Relaxed surfaces of Mo3Se4 (R-3)

Miller indices refer to the conventional cell with roughly a = 9.5 Å, c = 11.2 Å. A slab's termination, or an adsorbate's site, needn't be the most stable one. Unless it was free, the lattice is the bulk crystal's, which may come from another functional.

A (10-11) slab with OH added as an adsorbate (HMo12OSe16), relaxed in RPBE with the first 18 atoms held:
30
Lattice="6.9156 0 0 -0.2346 6.9116 0 0 0 26.6504" pbc="T T F"
Se 4.679 2.431 6.043
Se 1.257 1.316 6.668
Mo 2.52 3.493 6.884
Se 3.786 5.731 7.032
Se 0.407 4.693 7.758
Mo 3.436 1.299 8.048
Mo 4.828 3.643 8.308
Mo 1.212 2.485 8.958
Mo 2.573 4.859 9.206
Se 5.62 1.462 9.437
Se 2.266 0.434 10.216
Mo 3.52 2.684 10.468
Se 4.776 4.921 10.518
Se 1.264 3.78 11.182
Se 4.478 2.16 12.968
Se 0.967 1.02 13.633
Mo 2.222 3.256 13.682
Se 3.476 5.506 13.935
Se 0.165 4.531 14.676
Mo 3.163 1.032 14.908
Mo 4.575 3.48 15.154
Mo 0.963 2.311 15.818
Mo 2.317 4.809 16.154
Se 5.351 1.296 16.348
Se 2.098 0.316 17.154
Se 4.618 4.875 17.267
Mo 3.338 2.659 17.39
Se 0.95 3.625 17.953
O 3.713 2.574 19.309
H 4.533 2.975 19.64
